Relaxed structures: R-3m KYS2(0001) on Fd-3m Ge(100)

6 cells of KYS2(0001) on 5 of Ge(100), with [11-20] along [011]; the film is strained by −0.6% and −4.4% in the plane and +1.9% along its normal. The learned potential PET-MAD placed the film on the substrate, for up to three pairs of terminations. DFT then relaxed up to 6 Å on each side of the interface, with the rest of the substrate held and the rest of the film rigid, and the same atoms of each slab alone.

The interface (80 Ge, 10 H, 18 K, 36 S and 18 Y atoms), relaxed in r2SCAN+rVV10:
162
Lattice="4.0008 0 0 0 20.004 0 0 0 60.48" pbc="T T F"
H 1.194 2.016 6.871
H 2.812 2.007 6.876
H 1.194 6.016 6.871
H 2.812 6.008 6.876
H 1.194 10.017 6.871
H 2.812 10.009 6.876
H 1.194 14.018 6.871
H 2.812 14.01 6.876
H 1.194 18.019 6.871
H 2.812 18.011 6.876
Ge 0.005 2.009 7.816
Ge 0.005 6.01 7.816
Ge 0.005 10.011 7.816
Ge 0.005 14.011 7.816
Ge 0.005 18.012 7.816
Ge 0.003 0.008 9.193
Ge 0.003 4.009 9.193
Ge 0.003 8.01 9.193
Ge 0.003 12.011 9.193
Ge 0.003 16.012 9.193
Ge 2.004 0.005 10.602
Ge 2.004 4.005 10.602
Ge 2.004 8.006 10.602
Ge 2.004 12.007 10.602
Ge 2.004 16.008 10.602
Ge 2.001 2.005 12.023
Ge 2.001 6.005 12.023
Ge 2.001 10.006 12.023
Ge 2.001 14.007 12.023
Ge 2.001 18.008 12.023
Ge 0 2 13.44
Ge 0 6.001 13.44
Ge 0 10.002 13.44
Ge 0 14.003 13.44
Ge 0 18.004 13.44
Ge 0 0 14.854
Ge 0 4.001 14.854
Ge 0 8.002 14.854
Ge 0 12.002 14.854
Ge 0 16.003 14.854
Ge 2 0 16.269
Ge 2 4.001 16.269
Ge 2 8.002 16.269
Ge 2 12.002 16.269
Ge 2 16.003 16.269
Ge 2 2 17.683
Ge 2 6.001 17.683
Ge 2 10.002 17.683
Ge 2 14.003 17.683
Ge 2 18.004 17.683
Ge 0 2 19.098
Ge 0 6.001 19.098
Ge 0 10.002 19.098
Ge 0 14.003 19.098
Ge 0 18.004 19.098
Ge 0 0 20.512
Ge 0 4.001 20.512
Ge 0 8.002 20.512
Ge 0 12.002 20.512
Ge 0 16.003 20.512
Ge 2 0 21.927
Ge 2 4.001 21.927
Ge 2 8.002 21.927
Ge 2 12.002 21.927
Ge 2 16.003 21.927
Ge 2 2 23.341
Ge 2 6.001 23.341
Ge 2 10.002 23.341
Ge 2 14.003 23.341
Ge 2 18.004 23.341
Ge 3.999 2.002 24.753
Ge 4 6 24.774
Ge 3.998 10.002 24.752
Ge 0.004 14.009 24.778
Ge 0.004 17.996 24.776
Ge 0.019 0.013 26.182
Ge 3.997 3.984 26.187
Ge 3.995 8.019 26.183
Ge 0.018 11.986 26.186
Ge 0.01 16.004 26.222
Ge 2.006 4.039 27.634
Ge 2.004 7.965 27.631
Ge 2.036 12.056 27.643
Ge 2.039 19.971 27.641
Ge 2.018 15.994 27.661
Ge 1.29 2.004 28.831
Ge 1.278 10.008 28.809
Ge 1.637 17.988 29.05
Ge 1.827 6.004 29.093
Ge 1.729 14.021 29.103
K 3.87 12.63 31.79
K 3.858 19.315 31.798
K 3.867 5.937 31.889
S 3.886 1.548 33.889
S 1.881 4.87 33.911
S 3.886 8.205 33.904
S 1.883 11.548 33.853
S 3.886 14.874 33.879
S 1.88 18.224 33.856
Y 3.884 17.116 35.348
Y 1.885 0.47 35.374
Y 3.884 3.776 35.393
Y 1.886 7.142 35.398
Y 3.886 10.452 35.357
Y 1.886 13.809 35.366
S 1.885 2.698 36.945
S 3.887 6.03 36.945
S 1.886 9.392 36.93
S 3.887 12.7 36.919
S 1.885 16.051 36.918
S 3.886 19.36 36.919
K 3.888 1.633 39.094
K 1.887 4.967 39.094
K 3.888 8.301 39.094
K 1.887 11.635 39.094
K 3.888 14.969 39.094
K 1.887 18.303 39.094
S 1.886 0.508 41.273
S 3.887 3.842 41.273
S 1.886 7.176 41.273
S 3.887 10.51 41.273
S 1.886 13.844 41.273
S 3.887 17.178 41.273
Y 1.888 2.745 42.799
Y 3.888 6.079 42.799
Y 1.888 9.413 42.799
Y 3.888 12.747 42.799
Y 1.888 16.081 42.799
Y 3.888 19.415 42.799
S 3.888 1.647 44.326
S 1.887 4.981 44.326
S 3.888 8.315 44.326
S 1.887 11.649 44.326
S 3.888 14.983 44.326
S 1.887 18.317 44.326
K 1.887 0.522 46.502
K 3.888 3.856 46.502
K 1.887 7.19 46.502
K 3.888 10.524 46.502
K 1.887 13.858 46.502
K 3.888 17.192 46.502
S 1.885 2.758 48.651
S 3.886 6.113 48.656
S 1.885 9.426 48.651
S 3.886 12.781 48.656
S 1.885 16.094 48.651
S 3.886 19.449 48.656
Y 3.886 1.69 50.191
Y 1.885 4.993 50.178
Y 3.886 8.358 50.191
Y 1.885 11.661 50.178
Y 3.886 15.026 50.191
Y 1.885 18.329 50.178
S 1.886 0.597 51.718
S 3.888 3.914 51.697
S 1.886 7.265 51.718
S 3.888 10.582 51.697
S 1.886 13.933 51.718
S 3.888 17.25 51.697
K 3.889 6.161 53.59
K 3.889 12.829 53.59
K 3.889 19.497 53.59

The strained slab of R-3m KYS2(0001) alone (18 K, 36 S and 18 Y atoms), relaxed in r2SCAN+rVV10:
72
Lattice="4.0008 0 0 0 20.004 0 0 0 35.84" pbc="T T F"
K 3.909 5.97 7.155
K 3.91 12.636 7.156
K 3.91 19.309 7.154
S 3.91 1.564 9.001
S 1.909 4.873 8.992
S 3.909 8.232 9.001
S 1.909 11.54 8.994
S 3.91 14.899 9.001
S 1.909 18.209 8.991
Y 1.909 0.481 10.523
Y 3.91 3.778 10.525
Y 1.909 7.149 10.524
Y 3.91 10.446 10.526
Y 1.909 13.817 10.524
Y 3.91 17.114 10.524
S 3.91 6.034 12.045
S 3.91 12.702 12.046
S 3.91 19.37 12.044
S 1.909 2.714 12.053
S 1.909 9.382 12.054
S 1.909 16.051 12.053
K 3.911 1.628 14.218
K 1.91 4.962 14.218
K 3.911 8.296 14.218
K 1.91 11.63 14.218
K 3.911 14.964 14.218
K 1.91 18.298 14.218
S 1.91 0.503 16.398
S 3.91 3.837 16.398
S 1.91 7.171 16.398
S 3.91 10.505 16.398
S 1.91 13.839 16.398
S 3.91 17.173 16.398
Y 1.911 2.74 17.923
Y 3.911 6.074 17.923
Y 1.911 9.408 17.923
Y 3.911 12.742 17.923
Y 1.911 16.076 17.923
Y 3.911 19.41 17.923
S 3.911 1.641 19.45
S 1.911 4.976 19.45
S 3.911 8.309 19.45
S 1.911 11.643 19.45
S 3.911 14.977 19.45
S 1.911 18.312 19.45
K 1.91 0.517 21.627
K 3.911 3.851 21.627
K 1.91 7.185 21.627
K 3.911 10.519 21.627
K 1.91 13.853 21.627
K 3.911 17.187 21.627
S 1.909 2.753 23.776
S 3.909 6.108 23.78
S 1.909 9.421 23.776
S 3.909 12.776 23.78
S 1.909 16.089 23.776
S 3.909 19.444 23.78
Y 3.909 1.685 25.316
Y 1.908 4.988 25.302
Y 3.909 8.353 25.316
Y 1.908 11.656 25.302
Y 3.909 15.021 25.316
Y 1.908 18.324 25.302
S 1.909 0.592 26.842
S 3.912 3.909 26.821
S 1.909 7.26 26.842
S 3.912 10.577 26.821
S 1.909 13.928 26.842
S 3.912 17.245 26.821
K 3.912 6.156 28.714
K 3.912 12.824 28.714
K 3.912 19.492 28.714
